Relaxed surfaces of Ag4Bi2O5 (Pnna)

Miller indices refer to the conventional cell with roughly a = 14.3 Å, b = 5.7 Å, c = 8.8 Å. A slab's termination, or an adsorbate's site, needn't be the most stable one. Unless it was free, the lattice is the bulk crystal's, which may come from another functional.

A (101) slab (32 Ag, 16 Bi and 40 O atoms), relaxed in r2SCAN+rVV10:
88
Lattice="5.7203 0 0 0 16.6328 0 0 0 28.9114" pbc="T T F"
Bi 0.213 0.294 7.393
O 3.853 0.411 7.446
Bi 2.647 8.611 7.393
O 4.727 8.728 7.446
O 0.662 2.092 8.149
O 2.199 10.409 8.149
Ag 5.532 7.122 8.513
Ag 3.048 15.439 8.513
Ag 3.102 1.847 8.801
Ag 5.479 10.164 8.801
Bi 2.681 5.301 9.296
O 2.652 7.668 9.327
Bi 0.179 13.617 9.296
O 0.208 15.984 9.327
O 0.602 5.391 9.39
O 2.258 13.708 9.39
Ag 5.673 2.816 10.005
Ag 2.907 11.133 10.005
O 2.476 3.273 10.22
O 0.384 11.589 10.22
Ag 4.439 0.249 10.787
Ag 1.572 0.335 10.78
Ag 4.141 8.565 10.787
Ag 1.289 8.651 10.78
O 3.107 5.589 11.323
Ag 5.702 6.083 11.3
O 5.473 13.905 11.323
Ag 2.878 14.4 11.3
O 5.03 3.477 12.003
O 3.55 11.794 12.003
O 3.003 1.171 12.236
O 5.577 9.487 12.236
Bi 2.952 3.498 12.262
Bi 5.629 11.814 12.262
Ag 2.696 7.043 12.805
Ag 0.164 15.359 12.805
Ag 0.105 1.794 12.956
Ag 2.755 10.111 12.956
O 5.241 6.732 13.231
O 3.34 15.049 13.231
O 0.83 0.254 14.171
O 2.03 8.57 14.171
Bi 2.931 0.172 14.305
Bi 5.649 8.489 14.305
Bi 0.071 4.974 14.606
Bi 2.789 13.29 14.606
O 3.69 4.892 14.74
O 4.89 13.209 14.74
O 0.48 6.73 15.681
O 2.38 15.046 15.681
Ag 2.965 3.352 15.955
Ag 5.615 11.668 15.955
Ag 3.024 6.42 16.106
Ag 5.557 14.736 16.106
Bi 0.092 1.648 16.649
Bi 2.768 9.965 16.649
O 0.143 3.975 16.675
O 2.717 12.292 16.675
O 2.17 1.669 16.908
O 0.69 9.985 16.908
Ag 0.018 7.379 17.611
O 2.613 7.874 17.589
Ag 2.842 15.696 17.611
O 0.247 16.19 17.589
Ag 4.432 4.811 18.131
Ag 1.579 4.897 18.124
Ag 4.149 13.127 18.131
Ag 1.281 13.213 18.124
O 5.336 1.873 18.692
O 3.244 10.19 18.692
Ag 2.813 2.33 18.906
Ag 0.047 10.646 18.906
O 5.118 8.071 19.522
O 3.462 16.387 19.522
O 3.068 5.794 19.585
Bi 3.039 8.162 19.616
O 5.512 14.111 19.585
Bi 5.542 16.478 19.616
Ag 0.242 3.299 20.111
Ag 2.619 11.615 20.111
Ag 0.188 6.34 20.399
Ag 2.672 14.657 20.399
O 3.522 3.054 20.762
O 5.059 11.37 20.762
O 0.993 4.735 21.465
Bi 3.073 4.852 21.518
O 1.867 13.051 21.465
Bi 5.507 13.168 21.518

A (001) slab (32 Ag, 16 Bi and 40 O atoms), relaxed in r2SCAN+rVV10:
88
Lattice="5.7203 0 0 0 14.2131 0 0 0 33.2854" pbc="T T F"
Bi 5.682 8.78 7.223
Bi 0.038 12.54 7.223
O 2.041 8.74 7.332
O 3.679 12.58 7.332
Ag 2.86 10.66 7.453
O 0 10.66 8.321
O 5.209 7.747 8.859
O 0.512 13.573 8.859
Ag 2.707 8.277 9.281
Ag 3.013 13.042 9.281
Ag 4.308 10.607 10.15
Ag 1.413 10.712 10.15
Ag 0.065 8.131 10.854
Ag 5.655 13.189 10.854
O 3.244 7.76 11.22
O 2.477 13.56 11.22
Bi 2.819 1.596 11.547
Bi 2.901 5.51 11.547
O 0.74 1.609 11.657
O 4.98 5.498 11.657
Ag 0 3.553 11.781
O 2.86 10.66 11.828
O 2.86 3.553 12.798
Ag 0 10.66 12.752
O 0.718 8.7 12.863
O 5.002 12.62 12.863
Bi 2.81 8.682 13.058
Bi 2.91 12.638 13.058
O 3.236 0.678 13.372
O 2.484 6.428 13.372
Ag 0.091 1.139 13.61
Ag 5.629 5.968 13.61
Ag 4.289 3.519 14.49
Ag 1.431 3.588 14.49
Ag 2.779 1.126 15.388
Ag 2.941 5.981 15.388
O 5.334 0.659 15.58
O 0.387 6.447 15.58
O 2.09 8.725 15.913
Bi 5.71 8.686 15.856
Bi 0.01 12.633 15.856
O 3.63 12.594 15.913
Ag 2.86 10.66 16.09
O 0 3.553 16.188
O 0 10.66 17.097
Ag 2.86 3.553 17.195
O 2.09 1.619 17.373
Bi 5.71 1.58 17.429
Bi 0.01 5.527 17.429
O 3.63 5.488 17.373
O 5.334 7.766 17.705
O 0.387 13.554 17.705
Ag 2.779 8.232 17.897
Ag 2.941 13.087 17.897
Ag 4.289 10.625 18.795
Ag 1.431 10.694 18.795
Ag 0.091 8.245 19.676
Ag 5.629 13.074 19.676
O 3.236 7.785 19.913
O 2.484 13.535 19.913
Bi 2.81 1.575 20.227
Bi 2.91 5.531 20.227
O 0.718 1.593 20.422
O 5.002 5.514 20.422
Ag 0 3.553 20.533
O 2.86 10.66 20.488
O 2.86 3.553 21.458
Ag 0 10.66 21.504
O 0.74 8.715 21.629
O 4.98 12.604 21.629
Bi 2.819 8.703 21.739
Bi 2.901 12.617 21.739
O 3.244 0.653 22.065
O 2.477 6.453 22.065
Ag 0.065 1.024 22.431
Ag 5.655 6.082 22.431
Ag 4.308 3.501 23.136
Ag 1.413 3.606 23.136
Ag 2.707 1.171 24.004
Ag 3.013 5.936 24.004
O 5.209 0.64 24.426
O 0.512 6.466 24.426
O 0 3.553 24.964
Ag 2.86 3.553 25.832
O 2.041 1.633 25.953
O 3.679 5.473 25.953
Bi 5.682 1.673 26.062
Bi 0.038 5.433 26.062

A (102) slab (48 Ag, 24 Bi and 60 O atoms), relaxed in r2SCAN+rVV10 with the first 84 atoms held:
132
Lattice="5.7203 0 0 0 29.71 0 0 0 31.5564" pbc="T T F"
Ag 2.86 13.8 12.128
Ag 0.059 26.153 12.234
O 2.86 28.675 12.192
O 3.152 3.448 12.515
Ag 0.059 3.941 12.467
Bi 5.709 11.849 12.514
O 2.094 11.892 12.507
O 3.152 25.717 12.468
Ag 4.29 6.518 12.685
Ag 1.43 6.562 12.672
Bi 2.849 1.231 12.843
O 0.292 9.632 12.842
O 4.954 1.188 12.85
Ag 2.919 9.139 12.89
O 0.292 17.073 12.889
Ag 2.919 16.637 13.122
O 0 14.115 13.165
Ag 0 28.99 13.229
Bi 2.849 23.692 13.43
O 4.954 23.652 13.448
O 0.767 27.194 13.976
Bi 2.871 27.154 13.994
Ag 0 21.856 14.194
Ag 2.801 4.498 14.301
O 0 7.02 14.259
O 5.428 4.062 14.535
Ag 2.801 11.996 14.533
O 5.428 11.504 14.581
O 0.767 19.948 14.573
Bi 2.871 19.905 14.581
Ag 1.43 14.618 14.738
Ag 4.29 14.573 14.752
O 3.627 9.243 14.917
Bi 0.011 9.287 14.909
O 2.568 17.687 14.909
Ag 5.661 17.195 14.957
O 2.568 25.129 14.955
O 2.86 22.171 15.231
Ag 5.661 24.693 15.189
Ag 2.86 7.335 15.296
Bi 0.011 2.037 15.496
O 3.627 1.997 15.514
O 2.094 5.539 16.042
Bi 5.709 5.499 16.06
Ag 2.86 0.201 16.261
O 2.86 15.076 16.325
Ag 0.059 12.554 16.367
O 3.152 12.118 16.601
O 3.152 19.559 16.648
Ag 0.059 20.052 16.6
O 2.094 28.003 16.64
Bi 5.709 27.96 16.647
Ag 4.29 22.629 16.818
Ag 1.43 22.673 16.805
O 0.292 3.475 17.022
Bi 2.849 17.342 16.976
O 4.954 17.299 16.983
Ag 2.919 25.251 17.023
O 0.292 25.743 16.975
O 0 0.516 17.298
Ag 2.919 3.039 17.255
Ag 0 15.391 17.362
Bi 2.849 10.093 17.563
O 4.954 10.053 17.581
O 0.767 13.595 18.109
Bi 2.871 13.555 18.127
Ag 0 8.257 18.327
Ag 2.801 20.609 18.434
O 0 23.132 18.392
O 0.767 6.349 18.706
Bi 2.871 6.306 18.714
O 5.428 20.173 18.668
O 5.428 27.615 18.714
Ag 2.801 28.107 18.666
Ag 1.43 1.019 18.871
Ag 4.29 0.974 18.885
O 2.568 4.088 19.042
Bi 0.011 25.398 19.042
O 3.627 25.354 19.05
Ag 5.661 3.596 19.09
O 2.568 11.53 19.088
Ag 5.661 11.094 19.322
O 2.86 8.572 19.364
Ag 2.86 23.447 19.429
Bi 0.045 29.201 7.329
O 3.682 29.225 7.343
Ag 2.863 27.423 8.018
O 2.041 25.556 8.458
Bi 5.676 25.568 8.476
O 0.438 0.918 8.666
O 0.003 27.7 8.896
Ag 2.977 0.49 9.075
O 4.844 7.53 9.432
Bi 2.759 7.483 9.509
Ag 5.667 5.722 10.06
O 5.31 25.192 10.399
Ag 2.74 25.685 10.443
Bi 2.816 3.74 10.453
O 0.736 3.833 10.465
Ag 4.316 28.164 10.65
Ag 1.4 28.251 10.626
Ag 5.633 1.124 10.717
O 2.493 1.553 10.795
O 2.424 8.942 10.836
O 2.827 5.994 11.068
Ag 5.598 8.544 11.12
O 3.686 15.593 11.455
Bi 0.051 15.587 11.579
Bi 5.669 21.66 19.977
O 2.034 21.654 20.101
Ag 0.122 28.703 20.437
O 2.893 1.543 20.489
O 3.296 28.305 20.721
O 3.227 5.983 20.761
Ag 0.087 6.413 20.84
Ag 4.32 8.995 20.93
Ag 1.404 9.083 20.907
O 4.984 3.704 21.091
Bi 2.904 3.797 21.104
Ag 2.98 11.562 21.113
O 0.41 12.055 21.157
Ag 0.053 1.815 21.496
Bi 2.961 0.054 22.047
O 0.876 0.007 22.125
Ag 2.743 7.047 22.481
O 5.717 9.546 22.661
O 5.283 6.619 22.89
Bi 0.044 11.679 23.08
O 3.679 11.691 23.098
Ag 2.857 9.824 23.539
O 2.038 8.021 24.213
Bi 5.675 8.045 24.228

A (100) slab (16 Ag, 8 Bi and 20 O atoms), relaxed in r2SCAN+rVV10:
44
Lattice="5.7203 0 0 0 8.6394 0 0 0 27.3876" pbc="T T F"
O 0.541 5.258 7.233
O 2.319 7.701 7.233
Ag 2.973 5.769 7.657
Ag 5.607 7.191 7.657
O 4.904 0.508 8.191
O 3.677 3.811 8.191
Bi 2.819 0.69 8.285
Bi 0.041 3.63 8.285
Ag 5.71 0.512 10.109
Ag 2.87 3.807 10.109
Ag 1.43 6.48 10.064
Ag 4.29 6.48 10.139
O 0.051 4.736 10.165
O 2.809 8.223 10.165
O 0.746 0.775 12.062
O 2.114 3.545 12.062
Bi 2.854 0.828 12.151
Bi 0.007 3.492 12.151
Ag 2.791 5.54 12.52
Ag 0.069 7.419 12.52
O 5.402 5.407 13.013
O 3.178 7.552 13.013
O 2.542 1.087 14.374
O 0.318 3.232 14.374
Ag 5.651 1.22 14.867
Ag 2.929 3.1 14.867
Bi 5.714 5.147 15.236
Bi 2.867 7.812 15.236
O 3.606 5.095 15.326
O 4.974 7.864 15.326
O 2.911 0.416 17.223
Ag 1.43 2.16 17.248
O 5.669 3.904 17.223
Ag 4.29 2.16 17.323
Ag 2.85 4.832 17.279
Ag 0.01 8.127 17.279
Bi 5.68 5.01 19.103
Bi 2.901 7.95 19.103
O 2.044 4.828 19.197
O 0.817 8.131 19.197
Ag 0.113 1.449 19.73
Ag 2.747 2.871 19.73
O 3.401 0.938 20.154
O 5.179 3.382 20.154

A (101) slab (48 Ag, 24 Bi and 60 O atoms), relaxed in r2SCAN+rVV10 with the first 52 atoms held:
132
Lattice="5.7203 0 0 0 16.6328 0 0 0 36.294" pbc="T T F"
O 0.767 0.196 14.271
Bi 2.871 0.162 14.299
O 2.094 8.512 14.271
Bi 5.709 8.478 14.299
Bi 0.011 4.984 14.613
O 3.627 4.95 14.64
Bi 2.849 13.301 14.613
O 4.954 13.267 14.64
O 0.292 6.756 15.733
O 2.568 15.072 15.733
Ag 2.86 3.396 15.81
Ag 0 11.712 15.81
Ag 2.919 6.391 16.068
Ag 5.661 14.708 16.068
O 2.094 1.642 16.651
Bi 5.709 1.602 16.669
O 0 3.959 16.736
Bi 2.871 9.918 16.669
O 0.767 9.959 16.651
O 2.86 12.275 16.736
O 2.568 7.852 17.537
O 0.292 16.169 17.537
Ag 5.661 7.387 17.706
Ag 2.919 15.704 17.706
Ag 1.43 4.837 18.135
Ag 1.43 13.153 18.135
Ag 4.29 4.797 18.159
Ag 4.29 13.113 18.159
Ag 2.801 2.246 18.588
Ag 0.059 10.563 18.588
O 5.428 1.781 18.757
O 3.152 10.098 18.757
O 2.86 5.675 19.558
Bi 2.849 8.032 19.625
O 4.954 7.991 19.643
O 0 13.991 19.558
Bi 0.011 16.348 19.625
O 3.627 16.308 19.643
Ag 0.059 3.242 20.226
Ag 2.801 11.559 20.226
Ag 0 6.238 20.484
Ag 2.86 14.554 20.484
O 3.152 2.878 20.561
O 5.428 11.194 20.561
Bi 2.871 4.649 21.681
O 0.767 4.683 21.654
O 2.094 13 21.654
Bi 5.709 12.965 21.681
O 4.954 1.121 22.023
Bi 2.849 1.156 21.995
O 3.627 9.438 22.023
Bi 0.011 9.472 21.995
Bi 0.178 0.309 7.385
O 3.818 0.424 7.414
Bi 2.682 8.625 7.385
O 4.762 8.74 7.414
O 0.618 2.101 8.158
O 2.242 10.418 8.158
Ag 5.57 7.132 8.47
Ag 3.01 15.448 8.47
Ag 3.072 1.845 8.783
Ag 5.508 10.161 8.783
Bi 2.723 5.304 9.278
O 0.641 5.4 9.335
O 2.712 7.67 9.316
Bi 0.137 13.621 9.278
O 2.219 13.716 9.335
O 0.148 15.987 9.316
Ag 5.658 2.811 10.031
Ag 2.922 11.127 10.031
O 2.47 3.283 10.193
O 0.39 11.599 10.193
Ag 4.379 0.245 10.785
Ag 1.505 0.32 10.76
Ag 1.355 8.637 10.76
Ag 4.202 8.561 10.785
Ag 0.022 6.064 11.25
Ag 2.839 14.38 11.25
O 3.133 5.583 11.313
O 5.447 13.899 11.313
O 5.004 3.423 12.043
O 3.577 11.74 12.043
O 2.909 1.16 12.2
Bi 2.916 3.487 12.241
O 5.671 9.476 12.2
Bi 5.664 11.803 12.241
Ag 2.762 7.033 12.821
Ag 0.098 15.349 12.821
Ag 0.046 1.729 13.013
Ag 2.814 10.046 13.013
O 5.378 6.704 13.199
O 3.202 15.02 13.199
O 2.518 2.93 23.095
O 0.342 11.246 23.095
Ag 2.906 7.904 23.281
Ag 5.674 16.221 23.281
Ag 5.622 2.601 23.473
Ag 2.958 10.917 23.473
O 2.811 0.157 24.094
Bi 0.056 6.147 24.053
O 0.049 8.474 24.094
Bi 2.804 14.463 24.053
O 2.143 6.21 24.251
O 0.717 14.527 24.251
Ag 2.882 3.57 25.044
O 0.273 4.051 24.981
Ag 5.699 11.886 25.044
O 2.587 12.367 24.981
Ag 4.215 0.997 25.534
Ag 1.342 1.073 25.509
Ag 4.365 9.313 25.534
Ag 1.519 9.389 25.509
O 5.331 6.351 26.101
O 3.25 14.667 26.101
Ag 2.798 6.823 26.263
Ag 0.062 15.139 26.263
O 5.572 1.963 26.978
O 3.501 4.233 26.959
Bi 5.583 4.329 27.016
O 3.008 10.28 26.978
O 5.079 12.55 26.959
Bi 2.997 12.646 27.016
Ag 0.212 7.789 27.511
Ag 2.648 16.105 27.511
Ag 2.71 2.502 27.824
Ag 0.15 10.818 27.824
O 3.478 7.532 28.136
O 5.102 15.849 28.136
O 1.902 0.894 28.88
Bi 5.542 1.008 28.909
O 0.958 9.21 28.88
Bi 3.039 9.325 28.909
